Relaxed point defects in Al2TiO5 (Cmcm)

Each is one defect in a periodic cell, named by the atoms that it adds and removes. Nearby atoms may have rearranged, and its site needn't be the most stable one. Unless it was free, the lattice is the bulk crystal's, which may come from another functional.

Be in place of one Al atom (Al23BeO60Ti12, charge +1), loosely relaxed in r2SCAN:
96
Lattice="3.5921 -9.347 0 8.9803 4.6735 0 3.5921 0 9.6707" pbc="T T T"
Al 9.048 -3.335 0.537
Al 7.181 1.318 0.539
Al 3.523 1.362 0.543
O 5.229 -7.543 0.64
Al 1.813 -3.336 0.559
Al 5.392 -3.312 0.553
O 10.928 -2.882 0.631
O 5.374 1.763 0.643
O 8.992 1.78 0.643
O 3.595 -2.857 0.683
O 7.201 -2.914 0.656
Be 3.593 -8.101 1.035
O 8.983 4.329 0.982
O 9.036 -5.064 1.115
O 5.315 -5.043 1.142
O 7.208 -0.401 1.144
O 10.824 -0.387 1.155
O 3.549 -0.346 1.221
O 7.151 -7.113 2.374
Ti 5.324 -6.373 2.391
Ti 9.013 -6.371 2.375
O 9.011 -2.483 2.379
O 5.382 -2.428 2.437
Ti 7.208 -1.722 2.417
Ti 10.783 -1.731 2.421
O 7.201 2.234 2.385
O 10.792 2.255 2.423
Ti 8.992 3.004 2.358
O 12.562 -2.53 2.513
Ti 3.6 -1.664 2.477
O 5.374 -5.085 3.703
O 8.965 -5.091 3.701
O 12.586 -5.059 3.655
O 7.203 -0.412 3.714
O 10.777 -0.414 3.703
O 3.597 -0.362 3.933
Al 7.187 -7.931 4.072
O 5.396 1.749 4.148
O 8.991 1.773 4.142
O 5.397 -7.595 4.2
O 3.592 -2.914 4.213
O 7.194 -2.919 4.171
O 10.749 -2.929 4.202
Al 5.405 -3.359 4.299
Al 8.972 -3.368 4.309
Al 12.556 -3.346 4.304
Al 7.205 1.318 4.276
Al 10.766 1.31 4.288
Al 8.989 3.365 5.338
O 7.2 -6.524 5.45
O 10.805 -6.432 5.43
Al 5.345 -6 5.352
Al 9.032 -5.986 5.352
Al 7.19 -1.31 5.379
Al 10.756 -1.316 5.363
O 5.406 -1.777 5.5
O 8.974 -1.76 5.488
O 12.543 -1.755 5.451
Al 3.596 -1.419 5.458
O 10.763 2.91 5.504
O 12.561 -4.265 5.948
O 5.448 -4.287 5.96
O 8.958 -4.27 5.97
O 7.192 0.42 5.968
O 10.733 0.404 5.957
O 3.618 0.198 6.483
O 5.349 -6.846 7.169
O 9.029 -6.821 7.187
Ti 12.559 -2.957 7.247
O 3.595 -2.32 7.245
Ti 7.184 -7.322 7.263
Ti 5.425 -2.989 7.264
Ti 8.984 -2.947 7.264
O 7.2 -2.193 7.279
O 10.783 -2.191 7.281
Ti 7.187 1.714 7.255
Ti 10.748 1.688 7.261
O 8.953 2.475 7.289
O 3.592 0.238 7.99
O 12.595 -4.256 8.538
O 5.378 -4.252 8.572
O 9.02 -4.228 8.563
O 7.141 0.431 8.579
O 10.782 0.399 8.554
O 7.185 -6.235 8.772
O 5.392 -1.738 9.019
O 10.778 2.915 9.011
O 10.739 -6.418 9.082
Al 12.565 -5.989 9.117
O 12.615 -1.766 9.062
O 8.983 -1.722 9.063
Al 12.574 3.316 9.098
Al 8.958 -5.952 9.166
Al 7.183 -1.294 9.155
Al 10.797 -1.323 9.152
Al 14.394 -1.297 9.194

Be in place of one Al atom (Al23BeO60Ti12, charge +3), loosely relaxed in r2SCAN:
96
Lattice="3.5921 -9.347 0 8.9803 4.6735 0 3.5921 0 9.6707" pbc="T T T"
O 11.87 -4.03 0.426
Al 5.364 -3.352 0.534
Al 8.852 -3.449 0.512
O 10.742 -3.106 0.464
Al 1.822 -3.363 0.562
O 3.582 -2.907 0.642
O 7.142 -2.934 0.643
Al 3.604 1.296 0.559
Al 7.165 1.295 0.566
O 5.437 -7.568 0.656
Be 3.921 -7.427 0.727
O 5.39 1.72 0.655
O 8.993 1.943 0.706
O 5.411 -5.077 1.125
O 8.978 -5.136 1.112
O 10.74 -0.472 1.087
O 7.256 -0.421 1.141
O 3.574 -0.421 1.168
O 3.602 -7.035 2.313
O 9.027 -2.513 2.33
Ti 8.981 -6.421 2.432
Ti 5.456 -6.346 2.44
O 5.396 -2.457 2.434
Ti 7.214 -1.737 2.424
O 7.208 -7.167 2.451
Ti 3.62 -1.713 2.454
Ti 10.771 -1.674 2.464
O 7.171 2.133 2.455
O 10.81 2.126 2.453
Ti 8.991 2.718 2.608
O 12.594 -5.067 3.443
O 5.432 -5.072 3.727
O 8.982 -5.111 3.706
O 7.208 -0.428 3.716
O 10.782 -0.413 3.722
O 3.587 -0.421 3.789
O 5.392 -7.593 4.188
O 3.632 -2.93 4.232
O 7.224 -2.923 4.18
O 10.807 -2.94 4.154
O 8.992 1.707 4.207
Al 7.176 -8.045 4.3
Al 9.009 -3.39 4.301
Al 12.591 -3.384 4.256
Al 5.427 -3.343 4.295
Al 7.127 1.27 4.339
Al 10.855 1.298 4.335
O 5.362 1.738 4.253
Al 5.368 -5.983 5.372
Al 9.006 -5.992 5.377
Al 10.796 -1.357 5.395
Al 3.607 -1.336 5.411
Al 7.224 -1.332 5.375
O 10.799 -6.453 5.459
O 7.175 -6.45 5.541
O 5.419 -1.754 5.495
O 9.016 -1.781 5.475
O 12.58 -1.779 5.474
O 10.771 2.891 5.467
Al 8.988 3.316 5.495
O 12.594 -4.29 5.876
O 5.43 -4.268 5.975
O 9.011 -4.277 5.967
O 7.199 0.387 5.985
O 10.785 0.37 5.968
O 3.6 0.379 6.15
Ti 7.182 -7.519 7.233
Ti 12.568 -2.994 7.234
Ti 5.45 -2.948 7.213
O 3.585 -2.24 7.222
O 8.985 2.429 7.241
O 8.981 -6.867 7.279
O 5.38 -6.833 7.281
Ti 8.998 -2.955 7.254
O 7.21 -2.202 7.257
O 10.811 -2.215 7.268
Ti 10.756 1.644 7.251
Ti 7.179 1.684 7.276
O 8.967 -4.256 8.539
O 12.528 -4.324 8.491
O 5.352 -4.213 8.56
O 7.187 0.402 8.566
O 10.854 0.385 8.566
O 6.874 -9.036 8.698
Al 12.551 3.155 8.918
O 10.798 -6.447 9.014
O 5.368 -1.7 9.003
O 8.988 -1.745 9.031
Al 14.361 -1.269 9.038
O 10.765 2.859 9.025
O 7.195 -6.456 9.078
Al 9.042 -5.962 9.11
Al 12.571 -6.039 9.127
O 12.606 -1.843 9.077
Al 7.191 -1.317 9.144
Al 10.792 -1.341 9.152

Be in place of one Al atom (Al23BeO60Ti12, atomic moments summing to 0.9 μB), loosely relaxed in r2SCAN:
96
Lattice="3.5921 -9.347 0 8.9803 4.6735 0 3.5921 0 9.6707" pbc="T T T"
Be 3.594 -8.303 0.474
Al 9.05 -3.357 0.545
Al 3.529 1.328 0.541
Al 7.182 1.308 0.541
O 5.186 -7.558 0.591
Al 1.791 -3.353 0.555
Al 5.396 -3.348 0.554
O 3.591 -2.915 0.632
O 7.204 -2.933 0.637
O 10.981 -2.89 0.595
O 5.376 1.741 0.634
O 8.979 1.743 0.638
O 5.359 -5.075 1.138
O 9.034 -5.089 1.133
O 3.529 -0.404 1.125
O 7.192 -0.424 1.125
O 10.81 -0.408 1.134
O 8.979 4.248 1.118
O 7.138 -7.174 2.355
Ti 5.335 -6.401 2.424
Ti 8.961 -6.419 2.406
O 5.399 -2.473 2.406
O 9.034 -2.512 2.361
Ti 3.59 -1.727 2.411
Ti 7.218 -1.748 2.398
Ti 10.836 -1.732 2.422
O 7.177 2.193 2.408
O 10.776 2.195 2.413
Ti 8.976 2.968 2.409
O 12.575 -2.395 2.652
O 5.415 -5.09 3.715
O 8.963 -5.106 3.706
O 12.571 -5.08 3.71
O 3.596 -0.425 3.701
O 7.207 -0.423 3.69
O 10.754 -0.417 3.712
O 5.41 -7.607 4.234
O 3.595 -2.933 4.184
O 7.206 -2.919 4.176
O 10.754 -2.931 4.236
O 5.377 1.74 4.166
O 8.978 1.754 4.191
Al 7.182 -8.047 4.292
Al 5.4 -3.368 4.285
Al 8.988 -3.384 4.299
Al 12.572 -3.345 4.317
Al 7.185 1.312 4.273
Al 10.769 1.308 4.288
Al 5.396 -5.997 5.379
Al 8.981 -5.991 5.377
Al 3.592 -1.334 5.364
Al 7.191 -1.31 5.352
Al 10.777 -1.315 5.371
Al 8.974 3.355 5.364
O 7.197 -6.431 5.484
O 10.771 -6.434 5.462
O 5.399 -1.762 5.463
O 12.572 -1.751 5.501
O 8.977 -1.747 5.501
O 10.771 2.919 5.475
O 3.613 0.391 5.948
O 5.404 -4.261 5.969
O 8.972 -4.261 5.976
O 12.564 -4.269 5.977
O 7.174 0.412 5.951
O 10.772 0.414 5.966
Ti 7.19 -7.661 7.221
O 5.397 -6.886 7.245
O 8.984 -6.875 7.242
Ti 5.387 -2.937 7.241
Ti 8.983 -2.927 7.247
O 3.591 -2.183 7.241
Ti 7.174 1.711 7.244
Ti 12.582 -2.961 7.257
O 7.181 -2.195 7.27
O 10.786 -2.194 7.285
Ti 10.771 1.723 7.253
O 8.966 2.473 7.267
O 5.381 -4.254 8.543
O 9 -4.247 8.547
O 7.15 0.417 8.543
O 10.794 0.407 8.54
O 7.185 -8.891 8.552
O 12.599 -4.268 8.554
O 7.191 -6.184 8.854
O 5.379 -1.753 9.019
O 8.979 -1.744 9.04
O 10.779 2.914 9.023
O 10.762 -6.44 9.07
Al 12.574 -6 9.139
O 12.598 -1.777 9.067
Al 7.175 -1.312 9.131
Al 10.788 -1.326 9.131
Al 12.568 3.367 9.125
Al 9.002 -5.963 9.154
Al 14.358 -1.3 9.154

Be in place of one Al atom (Al23BeO60Ti12, charge +2, atomic moments summing to 0.9 μB), loosely relaxed in r2SCAN:
96
Lattice="3.5921 -9.347 0 8.9803 4.6735 0 3.5921 0 9.6707" pbc="T T T"
Al 5.37 -3.363 0.528
Al 8.848 -3.449 0.531
Al 1.812 -3.342 0.535
Al 7.182 1.322 0.549
O 3.59 -2.923 0.637
O 7.144 -2.921 0.638
Al 3.601 1.297 0.557
O 5.4 1.728 0.628
Be 3.884 -7.589 0.682
O 5.423 -7.59 0.677
O 10.707 -3.157 0.719
O 8.988 1.991 0.69
O 11.734 -4.106 0.815
O 5.415 -5.082 1.12
O 8.917 -5.142 1.115
O 3.589 -0.432 1.135
O 7.264 -0.404 1.134
O 10.715 -0.449 1.092
O 7.207 -7.177 2.429
O 3.601 -7.006 2.369
Ti 5.436 -6.361 2.431
Ti 8.968 -6.423 2.437
O 5.401 -2.467 2.432
O 8.998 -2.485 2.382
Ti 3.618 -1.726 2.428
Ti 7.205 -1.719 2.426
O 7.172 2.147 2.437
O 10.798 2.137 2.443
Ti 10.775 -1.661 2.462
Ti 8.982 2.74 2.593
O 12.589 -5.07 3.486
O 5.437 -5.074 3.72
O 8.986 -5.105 3.704
O 3.592 -0.428 3.717
O 7.204 -0.418 3.717
O 10.784 -0.401 3.732
O 5.386 -7.599 4.167
O 3.628 -2.932 4.222
O 7.219 -2.916 4.194
O 10.805 -2.928 4.17
O 5.368 1.736 4.222
O 8.979 1.712 4.194
Al 7.172 -8.049 4.31
Al 5.426 -3.351 4.291
Al 9.007 -3.378 4.295
Al 12.591 -3.362 4.253
Al 7.123 1.279 4.339
Al 10.844 1.306 4.334
Al 5.406 -5.992 5.369
Al 8.969 -5.996 5.384
Al 3.604 -1.33 5.37
Al 7.223 -1.329 5.378
Al 10.806 -1.345 5.4
O 10.761 2.895 5.449
O 7.18 -6.457 5.504
O 10.782 -6.448 5.462
O 5.415 -1.751 5.481
O 9.021 -1.769 5.485
O 12.597 -1.768 5.486
Al 8.975 3.332 5.473
O 12.591 -4.278 5.885
O 5.432 -4.27 5.972
O 9.012 -4.27 5.962
O 3.569 0.391 5.984
O 7.19 0.394 5.981
O 10.781 0.384 5.973
Ti 12.594 -2.989 7.24
Ti 5.44 -2.94 7.204
O 3.59 -2.236 7.199
O 7.215 -2.202 7.244
Ti 10.763 1.676 7.25
O 8.976 2.446 7.235
Ti 7.191 -7.669 7.291
O 5.403 -6.87 7.295
O 8.961 -6.874 7.286
Ti 9.006 -2.957 7.252
O 10.825 -2.209 7.281
Ti 7.16 1.698 7.277
O 7.236 -9.043 8.511
O 8.95 -4.269 8.533
O 12.546 -4.313 8.508
O 5.352 -4.218 8.545
O 7.191 0.403 8.554
O 10.872 0.402 8.562
Al 12.572 3.259 8.888
O 10.778 -6.448 9.015
O 5.395 -1.747 8.999
O 8.996 -1.747 9.021
Al 14.376 -1.254 9.037
O 10.774 2.903 8.991
O 7.152 -6.488 9.139
Al 8.996 -5.987 9.124
Al 12.562 -6.033 9.124
O 12.636 -1.852 9.098
Al 7.2 -1.32 9.128
Al 10.807 -1.331 9.147

Be in place of one Al atom (Al47BeO120Ti24, charge -1), relaxed in r2SCAN:
192
Lattice="0 9.347 9.6707 0 9.347 -9.6707 -10.7763 9.347 0" pbc="T T T"
O -1.633 11.13 -9.037
O -7.185 15.772 -9.027
O -10.774 18.287 -8.552
O -5.36 13.603 -8.54
O -3.544 11.524 -7.272
Ti -5.348 12.28 -7.261
Ti -1.735 12.286 -7.265
O -8.986 16.222 -7.252
O -5.395 16.217 -7.253
Ti -10.775 17.01 -7.265
Ti -7.195 16.972 -7.249
O 0.001 11.632 -7.002
O -3.589 8.93 -5.955
O -8.973 13.604 -5.964
O -5.368 13.602 -5.97
O -1.819 13.605 -5.959
O -7.183 18.277 -5.955
O -10.775 18.292 -5.949
O -5.371 11.1 -5.49
O -10.775 15.777 -5.467
O -7.187 15.771 -5.476
O -3.594 15.778 -5.478
Al -3.583 10.659 -5.366
O -1.813 11.098 -5.421
Al -8.985 15.333 -5.372
Al -5.39 15.331 -5.38
O -8.962 20.443 -5.421
Al 0.001 10.681 -5.346
Al -3.591 8.036 -4.287
Al -8.974 12.698 -4.29
Al -5.387 12.714 -4.299
Al -1.803 12.709 -4.297
Al -10.774 17.385 -4.291
Al -7.181 17.384 -4.288
Al -3.592 17.38 -4.297
Al -8.97 22.056 -4.296
O -1.796 7.6 -4.189
O -7.167 12.265 -4.22
O -3.603 12.275 -4.17
O -8.976 16.948 -4.189
O -5.387 16.938 -4.195
O -10.775 21.631 -4.154
O -3.611 9.765 -3.694
O 0.001 9.765 -3.685
O -8.975 14.434 -3.706
O -5.394 14.441 -3.707
O -1.798 14.438 -3.702
O -7.163 19.112 -3.694
O -8.947 11.799 -2.488
Ti -1.799 6.395 -2.413
O -3.596 7.164 -2.414
Ti -7.192 11.062 -2.418
Ti -3.605 11.084 -2.408
Ti 0.001 11.087 -2.406
O -5.406 11.84 -2.398
O -1.806 11.828 -2.395
Ti -8.974 15.743 -2.413
Ti -5.389 15.747 -2.413
Ti -1.794 15.749 -2.417
O -10.774 16.491 -2.408
O -7.178 16.512 -2.414
O -3.593 16.5 -2.415
Ti -7.169 20.431 -2.409
O -8.968 21.175 -2.395
O -1.859 5.106 -1.122
O -7.225 9.761 -1.12
O -3.612 9.771 -1.12
O 0.001 9.772 -1.118
O -5.407 14.435 -1.124
O -1.801 14.435 -1.127
O -8.913 14.453 -1.122
O -7.162 19.119 -1.119
O -3.548 19.108 -1.119
O -8.974 23.782 -1.127
O -10.774 12.466 -0.933
O -5.396 7.599 -0.633
O -1.801 7.611 -0.64
O -7.234 12.252 -0.611
O -3.614 12.272 -0.625
O -5.378 16.946 -0.633
O -1.79 16.936 -0.643
O -8.972 16.958 -0.639
O -10.775 21.62 -0.63
O -7.159 21.619 -0.625
Al -1.735 3.364 -0.522
Al -7.194 8.037 -0.533
Al -3.597 8.043 -0.536
Al -9.038 12.711 -0.522
Al -5.425 12.7 -0.532
Al -1.806 12.705 -0.535
Al -10.775 17.388 -0.542
Al -7.176 17.392 -0.536
Al -3.58 17.384 -0.533
Al 0.001 17.4 -0.546
Al -5.348 22.046 -0.532
Al -8.967 22.052 -0.535
Be -10.773 10.42 0.434
Al -5.387 5.985 0.545
Al -1.796 5.995 0.542
Al -7.279 10.673 0.547
Al -3.618 10.67 0.548
Al -8.975 15.34 0.542
Al -5.386 15.332 0.545
Al -1.789 15.332 0.543
Al -10.775 20.015 0.548
Al -7.156 20.017 0.549
Al -3.494 20.02 0.548
Al -8.985 24.679 0.543
O -3.593 6.436 0.649
O -9.141 11.129 0.633
O -5.43 11.095 0.643
O -1.807 11.1 0.642
O -10.774 15.788 0.625
O -3.589 15.772 0.644
O 0.001 15.77 0.639
O -8.967 20.447 0.642
O -5.343 20.443 0.643
O -7.179 15.783 0.65
O -1.732 4.274 1.132
O -7.235 8.938 1.134
O -3.605 8.937 1.133
O -9.04 13.619 1.132
O -5.413 13.603 1.131
O -1.802 13.603 1.13
O -10.774 18.284 1.13
O -7.167 18.285 1.134
O -3.539 18.285 1.134
O -8.972 22.95 1.13
O -1.795 6.874 2.416
Ti -3.595 7.621 2.419
O -7.23 11.523 2.398
O -3.613 11.542 2.41
Ti -9.039 12.285 2.407
Ti -5.426 12.278 2.41
Ti -1.804 12.288 2.42
O -8.976 16.22 2.416
O -5.377 16.217 2.419
O -1.787 16.222 2.419
Ti -10.773 16.97 2.417
Ti -7.177 16.968 2.419
Ti -3.578 16.972 2.422
O -10.775 20.893 2.411
O -7.16 20.89 2.409
Ti -8.97 21.636 2.421
O -3.598 8.934 3.705
O -8.953 13.604 3.713
O -5.405 13.601 3.701
O -1.798 13.603 3.706
O -10.774 18.279 3.7
O -7.174 18.28 3.705
O -5.403 11.099 4.181
O -1.802 11.093 4.178
O -10.774 15.772 4.193
O -7.179 15.777 4.193
O -3.586 15.771 4.195
O -8.971 20.44 4.177
Al -1.796 5.98 4.292
Al -7.191 10.658 4.305
Al -3.602 10.664 4.289
Al -8.977 15.327 4.293
Al -5.383 15.33 4.292
Al -1.787 15.332 4.298
Al -10.774 20.006 4.309
Al -7.171 20.01 4.289
Al -5.386 12.714 5.372
Al -1.798 12.697 5.378
Al -10.774 17.395 5.377
Al -7.18 17.379 5.373
O -1.796 7.595 5.476
O -7.17 12.275 5.501
O -3.605 12.264 5.451
O -8.975 16.941 5.476
O -5.385 16.937 5.476
O -10.774 21.618 5.45
O -3.615 9.76 5.958
O -8.976 14.438 5.969
O -5.38 14.44 5.964
O -1.798 14.433 5.964
O -10.774 19.114 5.958
O -7.159 19.106 5.959
O -1.824 11.8 7.183
Ti -3.581 11.063 7.253
O -5.368 11.84 7.272
Ti -8.981 15.749 7.254
Ti -5.385 15.746 7.257
O -10.775 16.503 7.251
O -7.181 16.5 7.255
Ti -10.774 20.452 7.277
O -5.367 14.434 8.547
O -10.775 19.139 8.555
O -8.985 16.937 9.028
O -3.539 12.253 9.059

Sn in place of one Ti atom (Al24O60SnTi11), loosely relaxed in r2SCAN:
96
Lattice="3.5921 -9.347 0 8.9803 4.6735 0 3.5921 0 9.6707" pbc="T T T"
Al 3.598 -8.035 0.548
Al 1.769 -3.375 0.532
Al 5.413 -3.373 0.534
Al 8.99 -3.363 0.529
Al 3.593 1.327 0.501
Al 7.172 1.308 0.526
O 5.391 -7.586 0.632
O 7.203 -2.921 0.617
O 10.781 -2.925 0.641
O 5.386 1.766 0.624
O 8.959 1.751 0.618
O 3.59 -2.95 0.651
O 3.593 -0.383 1.023
O 5.405 -5.093 1.128
O 8.982 -5.087 1.125
O 7.177 -0.419 1.122
O 10.758 -0.425 1.128
O 8.981 4.253 1.135
O 7.186 -7.154 2.414
Ti 5.4 -6.403 2.417
Ti 8.968 -6.396 2.415
O 5.461 -2.536 2.414
O 8.993 -2.489 2.418
O 12.58 -2.485 2.418
Sn 3.591 -1.755 2.417
Ti 7.215 -1.729 2.413
Ti 10.785 -1.733 2.418
O 10.704 2.136 2.415
O 7.168 2.18 2.415
Ti 8.947 2.939 2.418
O 5.403 -5.095 3.709
O 8.977 -5.083 3.703
O 12.578 -5.093 3.705
O 7.176 -0.418 3.699
O 10.767 -0.427 3.708
O 3.595 -0.383 3.809
O 5.389 -7.589 4.204
O 3.593 -2.951 4.181
O 7.201 -2.918 4.214
O 10.782 -2.927 4.197
O 8.96 1.749 4.209
O 5.382 1.768 4.203
Al 7.183 -8.021 4.332
Al 5.414 -3.375 4.303
Al 8.988 -3.36 4.301
Al 12.578 -3.364 4.296
Al 7.169 1.311 4.292
Al 10.751 1.297 4.3
Al 5.387 -5.988 5.378
Al 8.976 -5.978 5.373
Al 3.592 -1.291 5.42
Al 7.185 -1.31 5.374
Al 10.78 -1.318 5.379
Al 8.98 3.359 5.373
O 7.182 -6.416 5.483
O 10.771 -6.411 5.472
O 5.388 -1.764 5.48
O 8.986 -1.746 5.483
O 12.573 -1.749 5.478
O 10.777 2.91 5.473
O 7.168 0.423 5.946
O 5.39 -4.262 5.968
O 8.985 -4.254 5.966
O 12.58 -4.259 5.961
O 3.592 0.432 6.019
O 10.775 0.411 5.963
Ti 12.577 -2.945 7.249
O 3.59 -2.186 7.245
Ti 10.768 1.729 7.248
Ti 7.177 1.752 7.226
O 8.98 2.49 7.242
Ti 7.185 -7.599 7.276
O 5.387 -6.858 7.257
O 8.976 -6.843 7.255
Ti 5.386 -2.946 7.252
Ti 8.983 -2.943 7.253
O 7.183 -2.182 7.256
O 10.779 -2.195 7.252
O 5.386 -4.261 8.539
O 8.981 -4.258 8.54
O 12.584 -4.257 8.535
O 7.182 0.436 8.484
O 10.765 0.412 8.533
O 7.193 -8.923 8.561
O 7.183 -6.415 9.04
O 10.777 -6.415 9.019
O 5.386 -1.762 9.024
O 8.979 -1.762 9.025
O 12.578 -1.749 9.023
O 10.774 2.927 9.013
Al 8.981 -5.984 9.13
Al 12.574 -5.982 9.124
Al 7.183 -1.287 9.081
Al 10.779 -1.317 9.125
Al 14.368 -1.315 9.13
Al 12.569 3.364 9.13

Sn in place of one Ti atom (Al24O60SnTi11, charge +2), loosely relaxed in r2SCAN:
96
Lattice="3.5921 -9.347 0 8.9803 4.6735 0 3.5921 0 9.6707" pbc="T T T"
Al 3.597 -8.05 0.509
Al 1.724 -3.398 0.505
Al 5.465 -3.374 0.484
Al 9.007 -3.35 0.51
O 5.368 -7.566 0.648
O 3.59 -2.864 0.592
O 7.221 -2.912 0.614
O 10.795 -2.927 0.619
Al 7.159 1.312 0.555
Al 3.583 1.451 0.599
O 8.951 1.743 0.596
O 5.385 1.792 0.658
O 5.317 -5.064 1.103
O 9.008 -5.056 1.118
O 7.182 -0.417 1.145
O 10.816 -0.423 1.113
O 8.993 4.249 1.097
O 3.592 -0.115 1.639
O 7.175 -6.977 2.414
Ti 5.337 -6.348 2.411
Ti 9.01 -6.339 2.412
O 5.479 -2.568 2.423
O 9.002 -2.466 2.418
O 12.561 -2.489 2.415
Sn 3.589 -2.005 2.419
Ti 7.241 -1.71 2.426
Ti 10.796 -1.72 2.42
O 10.684 2.089 2.416
O 7.19 2.194 2.404
Ti 8.935 2.96 2.413
O 3.579 -0.115 3.19
O 5.337 -5.061 3.713
O 9.031 -5.067 3.716
O 12.565 -5.099 3.699
O 7.176 -0.417 3.741
O 10.797 -0.406 3.712
Al 7.184 -7.9 4.228
O 5.378 -7.563 4.17
O 3.584 -2.861 4.248
O 7.221 -2.921 4.23
O 10.789 -2.91 4.195
O 8.939 1.75 4.238
O 5.4 1.779 4.179
Al 5.461 -3.374 4.334
Al 9.012 -3.353 4.298
Al 12.575 -3.365 4.287
Al 7.165 1.301 4.338
Al 10.693 1.287 4.351
Al 5.375 -6.007 5.368
Al 8.997 -5.992 5.374
Al 7.201 -1.337 5.379
Al 10.795 -1.319 5.374
Al 8.957 3.355 5.389
O 10.768 -6.458 5.541
O 7.191 -6.422 5.458
O 5.381 -1.767 5.483
O 9.003 -1.751 5.491
O 12.574 -1.752 5.489
O 10.763 2.915 5.493
Al 3.578 -1.409 5.622
O 3.589 0.366 5.741
O 12.569 -4.266 5.949
O 5.403 -4.283 5.969
O 9.008 -4.273 5.962
O 10.767 0.402 5.984
O 7.164 0.366 6.053
Ti 7.181 -7.67 7.194
O 5.408 -6.91 7.214
O 8.971 -6.922 7.25
Ti 9.037 -2.973 7.219
Ti 12.583 -2.957 7.238
O 7.192 -2.232 7.225
Ti 5.392 -3.007 7.254
O 3.588 -2.248 7.279
O 10.788 -2.199 7.265
Ti 7.168 1.688 7.308
Ti 10.721 1.689 7.295
O 8.951 2.442 7.277
O 7.196 -8.983 8.456
O 5.404 -4.29 8.534
O 8.995 -4.269 8.52
O 12.576 -4.262 8.523
O 10.738 0.397 8.564
O 7.178 0.371 8.758
Al 7.192 -1.404 8.887
O 7.183 -6.467 8.96
O 10.761 -6.42 9.034
O 5.396 -1.771 9.016
O 8.983 -1.758 9.035
O 12.598 -1.745 9.011
O 10.764 2.921 9.006
Al 8.951 -5.992 9.112
Al 12.573 -5.971 9.131
Al 10.799 -1.327 9.132
Al 14.387 -1.349 9.121
Al 12.561 3.332 9.127

N in place of one O atom (Al24NO59Ti12, charge +1, atomic moments summing to 1.4 μB), loosely relaxed in r2SCAN:
96
Lattice="3.5921 -9.347 0 8.9803 4.6735 0 3.5921 0 9.6707" pbc="T T T"
Al 3.589 -8.053 0.535
Al 1.81 -3.365 0.527
Al 5.393 -3.36 0.538
Al 3.58 1.299 0.532
Al 7.178 1.297 0.544
O 5.382 -7.601 0.645
Al 8.982 -3.37 0.595
O 3.601 -2.923 0.629
O 10.776 -2.932 0.647
O 8.986 1.731 0.633
O 7.191 -2.934 0.657
O 5.375 1.738 0.652
O 5.376 -5.092 1.121
O 8.973 -5.106 1.14
O 3.588 -0.422 1.122
O 7.188 -0.427 1.129
O 10.792 -0.419 1.121
O 8.979 4.238 1.128
Ti 5.394 -6.388 2.403
Ti 8.985 -6.418 2.431
O 5.381 -2.476 2.421
O 9.001 -2.489 2.439
O 12.574 -2.507 2.412
Ti 3.589 -1.723 2.413
Ti 7.18 -1.733 2.425
Ti 10.779 -1.713 2.406
O 7.181 2.164 2.401
O 10.785 2.171 2.406
Ti 8.981 2.883 2.382
O 7.169 -7.157 2.453
O 12.572 -5.154 3.687
O 5.401 -5.073 3.697
O 9.024 -5.089 3.705
O 3.561 -0.411 3.703
O 7.179 -0.423 3.707
O 10.759 -0.401 3.7
Al 12.574 -3.462 4.131
O 5.334 -7.554 4.23
O 3.584 -2.921 4.21
O 7.184 -2.926 4.181
O 10.833 -2.88 4.228
O 5.4 1.747 4.192
O 8.976 1.745 4.173
Al 7.184 -8.033 4.29
Al 8.985 -3.362 4.293
Al 5.388 -3.341 4.289
Al 7.191 1.303 4.293
Al 10.766 1.331 4.29
Al 9.012 -5.989 5.373
Al 5.508 -5.944 5.369
Al 3.581 -1.312 5.373
Al 7.163 -1.311 5.377
Al 10.658 -1.269 5.373
Al 8.98 3.377 5.374
O 7.227 -6.437 5.466
O 10.794 -6.421 5.482
O 8.943 -1.77 5.469
O 5.379 -1.743 5.478
N 12.573 -1.377 5.476
O 10.763 2.94 5.481
O 12.571 -4.153 5.903
O 8.992 -4.26 5.96
O 5.46 -4.233 5.96
O 3.584 0.417 5.958
O 7.192 0.417 5.963
O 10.693 0.445 5.963
O 5.361 -6.881 7.223
O 10.806 -2.206 7.222
Ti 7.188 -7.636 7.254
O 8.982 -6.879 7.255
Ti 8.979 -2.961 7.257
Ti 12.571 -3.021 7.337
Ti 5.39 -2.932 7.261
O 3.583 -2.198 7.253
O 7.188 -2.192 7.259
Ti 7.189 1.723 7.254
Ti 10.762 1.745 7.266
O 8.975 2.516 7.264
O 7.176 -8.944 8.538
O 5.38 -4.265 8.532
O 8.989 -4.267 8.538
O 7.193 0.408 8.538
O 10.78 0.412 8.538
O 12.574 -4.293 8.568
O 7.176 -6.439 9.016
O 10.769 -6.437 9.04
O 5.389 -1.758 9.026
O 8.998 -1.762 9.02
O 12.575 -1.771 9.044
O 10.77 2.908 9.044
Al 8.975 -5.998 9.121
Al 7.194 -1.321 9.124
Al 10.784 -1.313 9.137
Al 14.368 -1.317 9.124
Al 12.57 3.348 9.129
Al 12.563 -6.028 9.162
